Relaxed point defects in MgZnO2 (I41/amd)

Each is one defect in a periodic cell, named by the atoms that it adds and removes. Nearby atoms may have rearranged, and its site needn't be the most stable one. Unless it was free, the lattice is the bulk crystal's, which may come from another functional.

One interstitial O atom (Mg24O49Zn24, charge -2), loosely relaxed in r2SCAN+rVV10:
97
Lattice="-6.328 -6.328 -4.2415 6.328 -6.328 -4.2415 4.2186 -4.2186 8.4831" pbc="T T T"
O 0.138 -12.589 -6.422
Mg 0.027 -10.53 -6.359
O 2.13 -10.527 -6.332
O 1.791 -8.211 -4.458
O -0.021 -10.571 -4.298
Zn 4.271 -8.416 -4.281
O 2.094 -12.657 -4.174
Mg 2.123 -10.552 -4.226
O -2.118 -8.468 -4.237
Zn -0.081 -8.424 -4.247
Mg -6.31 -6.327 -4.227
O 3.275 -9.491 -3.183
O -2.133 -6.405 -2.305
O 2.162 -14.772 -2.156
O 2.076 -6.326 -2.189
Mg -2.086 -4.253 -2.195
O 0.073 -4.207 -2.17
Mg 2.065 -12.69 -2.096
Zn -0.082 -10.56 -2.125
Zn 4.269 -10.562 -2.079
O -2.117 -10.516 -2.135
Mg -2.113 -8.43 -2.133
O -0.027 -8.417 -2.068
Mg 2.114 -8.432 -2.143
Mg 6.365 -8.389 -2.085
Zn -4.168 -6.309 -2.099
Zn -0.035 -6.325 -2.115
Zn 4.225 -6.274 -2.133
O 4.22 -4.269 -2.073
Mg 2.115 -4.234 -2.139
O 4.228 -12.657 -2.048
O 1.79 -10.771 -1.907
O 4.489 -8.085 -1.776
O -1.84 -4.571 -0.35
O 4.236 -14.771 0.037
O 2.091 -12.742 -0.005
Mg 4.199 -12.653 -0.011
Zn 2.084 -10.558 0.002
O 4.226 -10.538 0.032
Zn 6.327 -10.514 0
Mg 0.023 -8.453 -0.006
O 2.12 -8.454 -0.034
Mg -4.201 -8.423 0.014
O -2.105 -8.401 -0.039
O 6.417 -8.435 0.032
Zn -2.093 -6.384 0.022
Zn 2.154 -6.351 -0.028
Zn 6.301 -6.336 -0.011
Mg 0.032 -4.263 -0.033
O 2.114 -4.202 -0.049
Mg 4.213 -4.226 0.008
O 0.013 -2.112 0.043
Zn 2.104 -2.109 0.002
O -0.097 -10.546 0.117
Mg 4.237 -8.4 0.067
O 0.132 -6.393 0.064
O 4.19 -6.249 0.175
O 4.135 -12.657 2
Zn 2.096 -12.678 2.089
Zn 6.302 -12.643 2.115
Mg -0.021 -10.553 2.125
O 2.082 -10.55 2.118
Mg 4.207 -10.557 2.112
O 6.328 -10.474 2.105
Mg 8.433 -10.54 2.122
Zn -2.098 -8.438 2.14
O -0.01 -8.432 2.093
Zn 2.097 -8.43 2.106
O 4.174 -8.441 2.092
Zn 6.33 -8.434 2.126
Mg 0.014 -6.326 2.121
O 0.016 -4.214 2.087
Zn 2.103 -4.223 2.117
O 6.252 -6.421 2.187
O 2.104 -6.31 2.208
Mg 4.196 -6.326 2.166
O 2.122 -2.132 2.167
O 0.004 -10.563 4.159
Mg 2.091 -10.544 4.182
O 4.138 -10.457 4.164
Mg 6.277 -10.514 4.213
O 8.441 -10.544 4.173
Zn 8.442 -8.463 4.229
Zn 4.219 -8.431 4.221
O -0.005 -6.304 4.22
O 4.203 -6.336 4.218
Mg 6.324 -6.326 4.239
Zn -0.009 -8.439 4.255
O 2.067 -8.415 4.25
O 6.348 -8.444 4.277
Mg 2.096 -6.317 4.257
O 2.135 -4.212 4.293
Zn 4.205 -4.215 4.272
O 2.124 -6.321 6.322
O 6.334 -6.343 6.321
Zn 4.224 -6.345 6.365
O 4.206 -4.228 6.427

One interstitial Mg atom (Mg25O48Zn24, charge +2), loosely relaxed in r2SCAN+rVV10:
97
Lattice="-6.328 -6.328 -4.2415 6.328 -6.328 -4.2415 4.2186 -4.2186 8.4831" pbc="T T T"
Mg -0.063 -10.574 -6.374
O 2.064 -10.552 -6.389
Zn 4.548 -8.117 -4.755
Mg 1.911 -10.713 -4.418
O -0.045 -10.556 -4.285
O 0.01 -6.353 -4.251
Mg -2.125 -6.348 -4.251
O 2.084 -12.677 -4.225
O -2.124 -8.448 -4.204
Zn -0.024 -8.45 -4.219
Mg 2.118 -6.331 -4.22
O 2.174 -8.474 -4.147
Mg 3.5 -9.472 -3.189
O 2.106 -14.744 -2.17
O 2.206 -10.509 -2.209
Zn -4.227 -6.367 -2.171
O -2.132 -6.336 -2.19
Mg -2.132 -4.233 -2.203
Mg 2.117 -12.65 -2.137
O 4.211 -12.709 -2.081
O 0.021 -12.622 -2.097
Zn -0.019 -10.543 -2.123
Mg -2.132 -8.439 -2.127
O -0.048 -8.447 -2.064
Mg 6.315 -8.433 -2.089
Zn -0.058 -6.284 -2.124
O 2.077 -6.301 -2.142
Zn 4.203 -6.334 -2.097
O 6.316 -6.331 -2.147
O -0.006 -4.17 -2.121
Mg 2.112 -4.217 -2.128
O 4.2 -4.233 -2.09
O 4.227 -8.383 -1.919
Mg 1.905 -8.273 -1.932
Zn 4.495 -10.869 -1.634
O -2.099 -4.259 -0.202
O 6.284 -12.616 -0.073
O 4.199 -14.777 0.042
Zn 2.089 -14.741 -0.005
Mg 0.026 -12.646 -0.028
O 2.124 -12.637 -0.048
Zn -2.11 -10.528 -0.038
O 0 -10.543 0.031
O 6.324 -8.478 -0.003
Mg -4.22 -8.415 -0.019
O -2.129 -8.43 -0.032
Mg -0.059 -8.443 0.036
O 2.067 -8.438 0.03
Zn 6.273 -6.378 0.005
Zn -2.122 -6.326 -0.028
O -0.013 -6.332 0.023
Zn 2.106 -6.288 0.04
Mg -0.009 -4.222 -0.033
O 2.086 -4.204 -0.044
Mg 4.195 -4.217 0.003
Zn 2.111 -2.116 -0.008
Mg 4.193 -12.752 0.098
Zn 2.082 -10.548 0.053
Zn 6.399 -10.542 0.132
Mg 4.2 -8.426 0.08
O 4.2 -6.32 0.069
O 0 -2.109 0.078
O 4.187 -10.555 0.187
Mg 8.432 -10.438 2.04
O -0.025 -4.218 2.043
O 0.016 -12.655 2.062
Zn 2.099 -12.663 2.145
O 4.222 -12.686 2.132
Zn 6.3 -12.669 2.113
Mg 0.001 -10.554 2.123
Zn -2.125 -8.462 2.119
O -0.033 -8.456 2.096
Zn 2.106 -8.457 2.138
O 4.228 -8.43 2.118
Zn 6.325 -8.416 2.147
Mg 0.036 -6.387 2.092
O 2.097 -6.319 2.149
Mg 4.218 -6.308 2.122
Zn 2.102 -4.199 2.11
O 4.203 -4.209 2.079
O 2.104 -10.563 2.179
Mg 4.214 -10.558 2.19
O 6.343 -10.565 2.201
O 2.087 -2.114 2.153
O -0.009 -10.558 4.192
O 8.439 -10.505 4.191
Zn -0.004 -8.435 4.22
O 2.099 -8.441 4.243
Zn 4.222 -8.44 4.22
Mg 2.104 -6.318 4.178
O 4.227 -6.309 4.165
Mg -2.058 -10.496 4.264
O 6.335 -8.429 4.271
O 2.111 -4.197 4.252
O 2.056 -6.324 6.171
Zn 4.322 -6.332 6.2
O 4.19 -4.265 6.411

One interstitial Zn atom (Mg24O48Zn25, charge +2), loosely relaxed in r2SCAN+rVV10:
97
Lattice="-6.328 -6.328 -4.2415 6.328 -6.328 -4.2415 4.2186 -4.2186 8.4831" pbc="T T T"
Mg -0.054 -10.567 -6.369
O 2.071 -10.548 -6.374
Zn 4.524 -8.113 -4.71
Mg 1.913 -10.698 -4.391
O -0.051 -10.554 -4.284
Zn -4.216 -8.439 -4.252
Mg -2.126 -6.343 -4.253
O 0.005 -6.349 -4.256
O 2.083 -12.674 -4.22
O 2.148 -8.466 -4.155
O -2.126 -8.445 -4.204
Zn -0.036 -8.446 -4.224
Mg 2.109 -6.319 -4.223
Zn 3.555 -9.479 -3.187
O 2.104 -14.747 -2.172
O 2.164 -10.519 -2.2
Zn -4.225 -6.361 -2.163
O -2.131 -6.334 -2.19
O 6.32 -6.326 -2.151
Mg -2.131 -4.232 -2.204
Mg 2.109 -12.659 -2.136
O 4.21 -12.721 -2.08
O 0.013 -12.626 -2.097
Zn -0.037 -10.544 -2.12
Mg -2.135 -8.438 -2.126
O -0.052 -8.443 -2.066
Mg 6.33 -8.429 -2.094
Zn -0.056 -6.286 -2.124
O 2.079 -6.303 -2.147
Zn 4.206 -6.3 -2.102
O -0.007 -4.176 -2.115
Mg 2.108 -4.214 -2.129
O 4.201 -4.221 -2.092
Mg 1.91 -8.288 -1.962
O 4.241 -8.344 -1.916
Zn 4.495 -10.876 -1.67
O -2.087 -4.305 -0.202
O 2.122 -12.637 -0.05
O 6.292 -12.622 -0.068
O 4.203 -14.774 0.045
Zn 2.089 -14.731 -0.01
Mg 0.019 -12.646 -0.027
Zn -2.112 -10.536 -0.03
O -0.004 -10.545 0.033
Zn 2.081 -10.547 0.047
O 6.323 -8.475 -0.009
Mg -4.223 -8.418 -0.018
O -2.127 -8.438 -0.03
Mg -0.05 -8.448 0.03
O 2.075 -8.441 0.014
Zn -2.121 -6.358 -0.027
Zn 6.275 -6.373 0.002
O -0.007 -6.338 0.027
Zn 2.108 -6.295 0.034
Mg 0.004 -4.228 -0.03
O 2.09 -4.206 -0.046
Mg 4.193 -4.217 0.002
Mg 4.195 -12.746 0.089
Zn 6.394 -10.541 0.12
Mg 4.201 -8.429 0.083
O 4.2 -6.323 0.065
O 0.007 -2.109 0.07
O 4.192 -10.556 0.163
Mg 8.432 -10.446 2.047
O -0.008 -4.22 2.048
O 0.01 -12.653 2.062
Zn 2.095 -12.656 2.139
O 4.218 -12.681 2.125
Zn 6.299 -12.668 2.111
Mg 0.002 -10.554 2.124
Zn -2.121 -8.471 2.123
O -0.027 -8.457 2.091
Zn 2.104 -8.456 2.136
O 4.224 -8.435 2.116
Zn 6.322 -8.418 2.144
Mg 0.043 -6.391 2.095
Mg 4.215 -6.313 2.124
Zn 2.105 -4.204 2.113
O 4.198 -4.211 2.079
O 2.107 -10.559 2.174
Mg 4.215 -10.559 2.179
O 6.341 -10.566 2.196
O 2.101 -6.325 2.151
O 2.091 -2.114 2.154
O -0.008 -10.551 4.194
O 8.435 -10.49 4.193
Zn -0.004 -8.434 4.222
O 2.098 -8.437 4.247
Zn 4.219 -8.439 4.222
Mg 2.106 -6.318 4.188
O 4.223 -6.312 4.172
Mg -2.056 -10.494 4.263
O 6.33 -8.427 4.272
O 2.11 -4.2 4.258
O 2.065 -6.325 6.195
Zn 4.308 -6.334 6.217
O 4.193 -4.26 6.414

One interstitial Zn atom (Mg24O48Zn25, charge +1, atomic moments summing to 0.8 μB), loosely relaxed in r2SCAN+rVV10:
97
Lattice="-6.328 -6.328 -4.2415 6.328 -6.328 -4.2415 4.2186 -4.2186 8.4831" pbc="T T T"
O 0.002 -12.652 -6.4
Mg -0.054 -10.566 -6.372
O 2.069 -10.548 -6.375
Zn 4.527 -8.122 -4.675
Mg 1.918 -10.707 -4.39
Mg 2.099 -14.748 -4.261
O -0.057 -10.567 -4.296
Zn -4.206 -8.439 -4.25
O 2.068 -12.686 -4.217
O 2.085 -8.463 -4.152
O -2.122 -8.449 -4.208
Zn -0.033 -8.449 -4.22
Mg 2.11 -6.323 -4.225
Zn 3.545 -9.473 -3.197
O 2.102 -14.746 -2.179
O 2.116 -10.521 -2.202
Zn -4.223 -6.364 -2.165
O -2.133 -6.347 -2.212
O 2.065 -6.293 -2.152
Mg -2.132 -4.233 -2.204
Mg 2.109 -12.657 -2.139
O 4.215 -12.736 -2.057
O 0.007 -12.636 -2.088
Zn -0.03 -10.543 -2.125
Mg -2.133 -8.437 -2.126
O -0.057 -8.435 -2.052
Mg 6.309 -8.431 -2.104
Zn -0.061 -6.287 -2.121
Zn 4.203 -6.295 -2.11
O -0.007 -4.181 -2.115
Mg 2.102 -4.213 -2.128
O 4.197 -4.223 -2.09
Mg 1.917 -8.28 -1.964
O 4.218 -8.29 -1.883
Zn 4.49 -10.856 -1.706
O -2.107 -4.377 -0.227
O 2.118 -12.641 -0.053
O 2.093 -4.209 -0.05
O 4.209 -14.772 0.05
Zn 2.091 -14.729 -0.013
Mg 0.017 -12.646 -0.025
Zn -2.108 -10.535 -0.024
O -0.007 -10.544 0.041
Zn 2.087 -10.546 0.031
O 6.32 -8.474 -0.01
O -2.128 -8.436 -0.031
Mg -0.049 -8.445 0.033
O 2.07 -8.443 0.019
Zn -2.12 -6.369 -0.021
Zn 6.267 -6.377 -0.001
O 0.007 -6.342 0.037
Zn 2.11 -6.292 0.037
Mg -0.016 -4.223 -0.023
Mg 4.193 -4.22 0.003
Mg 4.201 -12.74 0.081
Zn 6.391 -10.545 0.105
Mg 4.197 -8.429 0.087
O 4.196 -6.311 0.087
O 0.056 -2.099 0.055
O 4.201 -10.565 0.162
O 0.016 -12.653 2.054
Zn 2.1 -12.657 2.132
O 4.213 -12.682 2.115
Zn 6.309 -12.671 2.127
Mg 0.004 -10.553 2.121
Mg 8.433 -10.45 2.052
Zn -2.12 -8.469 2.128
O -0.019 -8.456 2.092
Zn 2.107 -8.456 2.135
O 4.224 -8.437 2.117
Zn 6.322 -8.422 2.142
Mg 0.045 -6.387 2.101
Mg 4.217 -6.313 2.13
O 0.031 -4.226 2.059
Zn 2.112 -4.202 2.112
O 4.203 -4.208 2.084
O 2.106 -10.561 2.17
Mg 4.215 -10.563 2.174
O 6.339 -10.566 2.192
O 2.108 -6.331 2.162
O 2.094 -2.111 2.16
Mg 2.098 -10.562 4.224
O 4.219 -10.559 4.216
O 0.002 -10.542 4.184
O 8.44 -10.464 4.173
Zn 0 -8.432 4.225
O 2.102 -8.436 4.247
Zn 4.219 -8.439 4.225
O -0.027 -6.302 4.18
Mg 2.11 -6.315 4.194
O 4.226 -6.311 4.175
Mg -2.051 -10.493 4.26
O 6.327 -8.426 4.273
O 2.117 -4.198 4.264
O 2.082 -6.314 6.195
Zn 4.302 -6.334 6.234
O 4.2 -4.246 6.412

O in place of one Mg atom (Mg23O49Zn24, charge +2), loosely relaxed in r2SCAN+rVV10:
96
Lattice="-6.328 -6.328 -4.2415 6.328 -6.328 -4.2415 4.2186 -4.2186 8.4831" pbc="T T T"
Mg -0.002 -10.558 -6.399
O 2.1 -10.584 -6.358
O 0.024 -12.658 -6.222
O -0.009 -10.546 -4.284
Zn 0.007 -8.45 -4.255
Zn 4.289 -8.372 -4.255
O 2.114 -12.656 -4.174
Mg 2.12 -10.532 -4.236
O 2.097 -8.454 -4.225
O -2.169 -8.41 -4.219
Mg -1.972 -6.327 -4.24
O 2.112 -10.539 -2.161
Zn 4.222 -10.521 -2.15
Mg 6.332 -8.417 -2.166
O -2.14 -6.333 -2.198
O 2.098 -6.34 -2.152
Zn 4.263 -6.328 -2.227
O 2.135 -14.766 -2.139
Mg 2.117 -12.654 -2.101
O 4.221 -12.631 -2.078
Zn 0.009 -10.537 -2.134
O -4.228 -8.402 -2.114
Mg -2.12 -8.433 -2.137
O -0.017 -8.433 -2.11
Mg 2.115 -8.434 -2.143
O 4.23 -8.435 -2.103
Zn 0.008 -6.34 -2.116
Mg -2.113 -4.221 -2.118
O -0.009 -4.248 -2.107
Mg 2.11 -4.245 -2.148
O 4.22 -4.22 -2.096
Zn -4.206 -6.328 -1.974
O -2.115 -8.432 -0.055
O 4.256 -14.6 0.028
O 2.09 -12.63 -0.026
Mg 4.198 -12.566 0.006
O 6.336 -12.594 -0.02
O -0.001 -10.545 -0.011
Zn 2.11 -10.537 -0.025
O 4.211 -10.513 0.038
Zn 6.325 -10.51 0.002
Mg -0.016 -8.434 -0.017
O 2.096 -8.448 -0.041
Mg 4.218 -8.426 -0.009
O 6.338 -8.424 -0.037
Mg 8.442 -8.442 0.02
O -0.009 -6.358 0.04
Zn 2.12 -6.368 -0.023
Zn -2.105 -6.341 0.026
O 4.206 -6.337 0.035
Zn 6.303 -6.335 0.046
Mg -0.02 -4.302 -0.012
O 2.117 -4.278 -0.046
O -2.117 -4.241 -0.047
Mg 4.223 -4.248 -0.017
O 0.049 -2.277 0.011
Zn 2.095 -2.253 -0.004
Mg -0.028 -10.552 2.015
O -2.105 -10.549 1.958
Zn 2.106 -12.663 2.1
O 4.217 -12.637 2.1
Mg 4.218 -10.531 2.111
O 6.323 -10.537 2.133
O -0.025 -8.46 2.112
Zn 6.333 -8.451 2.146
Zn 2.099 -8.441 2.12
O 4.202 -8.443 2.088
Mg -0.007 -6.321 2.123
Mg 4.198 -6.347 2.115
O 6.324 -6.335 2.126
O 0.011 -4.221 2.091
Zn 2.087 -4.245 2.125
O 4.192 -4.217 2.093
Zn 6.328 -12.623 2.155
O 2.043 -10.542 2.205
Mg 8.464 -10.545 2.165
Zn -2.117 -8.46 2.176
O 2.089 -6.344 2.158
O 8.306 -10.552 4.207
O -1.63 -10.539 4.231
O -0.309 -10.545 4.212
O 4.237 -10.545 4.192
Mg 6.306 -10.546 4.237
Zn 8.498 -8.503 4.241
Zn 4.229 -8.415 4.237
Zn -0.013 -8.285 4.245
Mg 2.113 -6.313 4.247
O 4.205 -6.333 4.194
Mg 6.325 -6.339 4.231
Zn 4.204 -4.218 4.176
O 2.047 -8.475 4.276
O 6.318 -8.417 4.268
O 2.101 -4.207 4.266
O 2.118 -6.331 6.328
Zn 4.216 -6.315 6.405
O 6.31 -6.311 6.353

O in place of one Mg atom (Mg23O49Zn24, charge -2), loosely relaxed in r2SCAN+rVV10:
96
Lattice="-6.328 -6.328 -4.2415 6.328 -6.328 -4.2415 4.2186 -4.2186 8.4831" pbc="T T T"
Mg -0.002 -10.582 -6.4
O -2.109 -10.525 -6.312
O 2.111 -10.53 -6.316
O 0.019 -12.614 -6.178
O 0.001 -10.509 -4.255
Zn -0.003 -8.445 -4.257
Zn 4.054 -8.424 -4.265
Zn -4.054 -8.329 -4.26
Mg 2.114 -14.76 -4.236
O 2.131 -12.642 -4.174
Mg 2.091 -10.567 -4.249
O -2.069 -8.444 -4.184
O 2.067 -8.441 -4.191
Zn 4.333 -6.334 -2.292
O 2.107 -14.75 -2.172
O -2.107 -10.538 -2.156
O 2.116 -10.534 -2.169
Mg 6.331 -8.35 -2.174
Zn -4.291 -6.325 -2.216
O -2.083 -6.308 -2.152
O 2.075 -6.325 -2.154
Mg 2.126 -12.655 -2.114
O 0.003 -12.647 -2.085
O 4.22 -12.637 -2.086
Zn 0.007 -10.531 -2.12
Zn 4.23 -10.526 -2.126
Mg -2.102 -8.416 -2.1
O 0 -8.43 -2.069
Mg 2.104 -8.418 -2.102
O 4.196 -8.434 -2.05
Zn 0 -6.331 -2.116
Mg -2.112 -4.205 -2.126
O -0.01 -4.21 -2.08
Mg 2.11 -4.209 -2.11
O -4.187 -8.418 -2.045
O 2.099 -12.648 -0.05
Zn 2.169 -14.791 -0.001
O 4.221 -14.61 0.044
Mg -0.006 -12.638 -0.002
Mg 4.221 -12.614 -0.009
Zn -2.126 -10.522 -0.04
O 0.036 -10.537 0.016
Zn 2.104 -10.533 0.002
O 4.206 -10.537 0.04
Zn 6.347 -10.528 -0.009
O 6.329 -8.457 -0.028
O -2.102 -8.414 -0.046
Mg -0.014 -8.444 0.017
O 2.104 -8.43 -0.029
Mg 4.232 -8.42 -0.004
Zn -2.14 -6.348 0.01
Zn 2.158 -6.343 -0.021
Zn 6.328 -6.333 0.045
Mg 0 -4.369 -0.001
O 2.156 -4.294 -0.033
Mg 4.235 -4.253 -0.006
O -2.102 -4.191 -0.044
O -0.513 -1.322 0.045
O -0.009 -6.365 0.057
O 4.223 -6.337 0.071
O 0.427 -2.489 0.074
O -2.097 -10.529 1.953
O 0.013 -12.638 2.063
Zn 2.121 -12.649 2.081
O 4.211 -12.632 2.086
Zn 6.311 -12.642 2.074
O 2.126 -10.545 2.149
Mg 4.214 -10.528 2.108
O 6.295 -10.548 2.145
O 0.003 -8.439 2.087
Zn 2.102 -8.435 2.136
O 4.214 -8.434 2.074
Zn 6.339 -8.449 2.139
Mg -0.008 -6.35 2.139
Mg 4.206 -6.327 2.123
O -0.015 -4.244 2.092
Zn 2.086 -4.192 2.089
Mg -0.051 -10.537 2.161
Mg 8.498 -10.541 2.194
Zn -2.114 -8.514 2.226
O 2.1 -6.331 2.167
O 0.176 -10.52 4.204
Mg 2.165 -10.505 4.24
O 4.207 -10.539 4.19
Mg 6.245 -10.5 4.242
O 8.186 -10.421 4.2
Zn -0.077 -8.502 4.243
O 0.002 -6.32 4.201
Mg 2.099 -6.307 4.237
O 4.211 -6.313 4.18
O 2.129 -8.41 4.281
Zn 4.213 -8.388 4.261
O 6.269 -8.386 4.283
O 2.085 -4.212 4.264
O 2.096 -6.324 6.298
Zn 4.214 -6.241 6.39

O in place of one Mg atom (Mg23O49Zn24, charge -4), loosely relaxed in r2SCAN+rVV10:
96
Lattice="-6.328 -6.328 -4.2415 6.328 -6.328 -4.2415 4.2186 -4.2186 8.4831" pbc="T T T"
Mg 0.032 -10.58 -6.393
O -2.071 -10.561 -6.327
O 2.15 -10.481 -6.322
O 0.154 -12.548 -6.097
Mg 2.082 -10.592 -4.265
O 0.012 -10.489 -4.252
Zn -0.006 -8.456 -4.268
Zn -4.023 -8.341 -4.288
O 2.177 -12.636 -4.18
O -2.066 -8.462 -4.187
Zn 4.036 -8.529 -4.168
O 2.067 -8.448 -4.203
O 5.409 -7.355 -3.775
Zn 4.382 -6.276 -2.579
Mg 6.348 -8.338 -2.367
O 2.114 -14.683 -2.278
O 2.076 -10.564 -2.181
O -2.084 -10.545 -2.175
O 2.132 -6.382 -2.211
Zn -4.255 -6.332 -2.225
O -2.133 -6.348 -2.167
O 0.018 -12.657 -2.081
Mg 2.121 -12.649 -2.143
O 4.237 -12.637 -2.076
Zn -0.005 -10.557 -2.126
Zn 4.247 -10.562 -2.119
O -4.166 -8.455 -2.061
Mg -2.104 -8.455 -2.118
Mg 2.112 -8.45 -2.103
O 0.005 -8.439 -2.065
Zn 0.011 -6.39 -2.128
O -0.024 -4.414 -2.081
Mg -2.066 -4.189 -2.107
Mg 2.061 -4.168 -2.082
O 4.116 -8.592 -1.961
O 2.113 -12.644 -0.086
Zn 6.34 -10.514 -0.061
O -2.095 -8.453 -0.066
Zn 2.239 -6.432 -0.095
O -2.11 -4.236 -0.05
O 0.595 -2.686 -0.051
Zn 2.174 -14.658 -0.019
O 4.247 -14.594 0.048
Mg 4.252 -12.609 -0.002
O 0.04 -10.533 0.022
Zn 2.111 -10.539 -0.01
Mg -0.021 -8.462 0.024
O 6.344 -8.481 -0.047
Mg -4.226 -8.426 -0.047
O 2.079 -8.446 -0.018
Mg 4.274 -8.443 -0.006
Zn -2.118 -6.381 -0.011
O 2.27 -4.495 -0.047
Mg 0.04 -4.441 -0.029
Mg 4.268 -4.325 -0.035
O 4.185 -10.575 0.055
O -0.028 -6.422 0.071
O 4.29 -6.395 0.109
Zn 6.334 -6.39 0.051
O 0.145 -12.613 2.041
O -2.096 -10.453 1.981
Zn 2.093 -4.212 2.003
Zn 2.138 -12.66 2.089
O 4.194 -12.646 2.077
Zn 6.341 -12.623 2.088
O 6.221 -10.56 2.062
Mg -0.008 -10.544 2.135
O 2.134 -10.513 2.148
Mg 4.194 -10.523 2.103
Mg 8.389 -10.458 2.11
O 0.007 -8.448 2.095
Zn 2.125 -8.421 2.142
O 4.213 -8.45 2.068
Mg 0.025 -6.37 2.137
Mg 4.208 -6.346 2.113
O 0.008 -4.295 2.078
Zn -2.131 -8.474 2.233
Zn 6.341 -8.456 2.192
O 2.102 -6.357 2.187
O 7.971 -10.091 3.954
O 4.194 -6.261 4.103
O 4.183 -10.592 4.167
O 0.179 -10.511 4.178
Mg 2.169 -10.502 4.242
Mg 6.173 -10.464 4.23
O 0.025 -6.322 4.203
Zn 4.185 -4.238 4.221
Zn -0.062 -8.498 4.252
O 2.133 -8.402 4.305
O 6.134 -8.315 4.305
Mg 2.144 -6.282 4.268
Mg 6.256 -6.291 4.275
O 2.086 -4.205 4.263
Zn 4.169 -8.283 4.369
O 2.117 -6.279 6.336
Zn 4.039 -5.749 7.201

O in place of one Mg atom (Mg23O49Zn24, charge -1, atomic moments summing to 0.9 μB), loosely relaxed in r2SCAN+rVV10:
96
Lattice="-6.328 -6.328 -4.2415 6.328 -6.328 -4.2415 4.2186 -4.2186 8.4831" pbc="T T T"
Mg 0.001 -10.582 -6.406
O -2.11 -10.533 -6.325
O 2.113 -10.531 -6.323
O 0.016 -12.622 -6.183
Mg 2.096 -10.564 -4.251
O 0.003 -10.509 -4.262
Zn -4.047 -8.374 -4.255
Zn -0.005 -8.446 -4.256
Zn 4.041 -8.371 -4.26
Zn 0.009 -12.652 -4.192
O 2.135 -12.644 -4.179
O -2.063 -8.442 -4.186
O 2.063 -8.439 -4.191
O -2.103 -10.539 -2.152
O 2.117 -10.533 -2.169
Zn -4.283 -6.327 -2.213
Zn 4.31 -6.319 -2.236
O 0.004 -12.652 -2.092
Mg 2.128 -12.656 -2.115
O 4.222 -12.636 -2.097
Zn 0.013 -10.533 -2.115
Zn 4.225 -10.525 -2.129
O -4.188 -8.422 -2.059
Mg -2.097 -8.415 -2.097
O 0.001 -8.431 -2.07
Mg 2.097 -8.419 -2.095
O 4.203 -8.422 -2.075
Mg 6.336 -8.363 -2.121
O -2.08 -6.304 -2.138
Zn -0.005 -6.33 -2.106
O 2.071 -6.318 -2.142
Mg -2.112 -4.201 -2.122
O -0.004 -4.196 -2.073
Mg 2.112 -4.21 -2.114
O 2.101 -12.656 -0.052
Zn 2.173 -14.805 -0.005
O 4.214 -14.623 0.037
Mg 0.007 -12.643 -0.009
Mg 4.221 -12.62 -0.015
Zn -2.115 -10.519 -0.042
O 0.036 -10.543 0.02
Zn 2.105 -10.535 0.001
O 4.208 -10.536 0.031
Zn 6.343 -10.533 -0.006
O 6.328 -8.45 -0.024
Mg -4.209 -8.434 0.007
O -2.103 -8.416 -0.04
Mg -0.01 -8.445 0.021
O 2.107 -8.428 -0.03
Mg 4.225 -8.421 -0.003
Zn -2.136 -6.345 0.01
Zn 2.146 -6.334 -0.011
Mg -0.006 -4.351 0.002
O 2.149 -4.24 -0.031
Mg 4.242 -4.246 -0.006
O -2.099 -4.141 -0.041
O -0.006 -6.353 0.06
O 4.217 -6.328 0.058
O 0.384 -2.427 0.082
O -0.498 -1.277 0.058
O -2.098 -10.546 1.957
O 0.013 -12.649 2.072
Zn 2.125 -12.647 2.071
O 4.21 -12.635 2.086
Zn 6.303 -12.649 2.061
O 6.296 -10.555 2.144
O 2.125 -10.548 2.147
Mg 4.211 -10.531 2.102
Zn 6.335 -8.453 2.132
O 0.003 -8.445 2.093
Zn 2.099 -8.439 2.134
O 4.214 -8.434 2.075
O 8.435 -8.435 2.083
Mg -0.009 -6.348 2.141
Mg 4.209 -6.328 2.118
O -0.012 -4.228 2.087
Zn 2.092 -4.199 2.109
Mg -0.046 -10.548 2.165
Mg 8.49 -10.541 2.167
Zn -2.109 -8.514 2.217
O 2.101 -6.326 2.158
O 0.169 -10.556 4.211
Mg 2.159 -10.508 4.242
O 4.204 -10.54 4.194
Mg 6.231 -10.504 4.242
O 8.183 -10.467 4.205
Zn -0.083 -8.52 4.24
Zn 4.211 -8.398 4.248
O 0.004 -6.325 4.2
Mg 2.094 -6.314 4.235
O 4.218 -6.326 4.175
O 2.131 -8.413 4.283
O 6.284 -8.405 4.281
O 2.088 -4.215 4.264
O 2.104 -6.317 6.323
Zn 4.223 -6.261 6.318
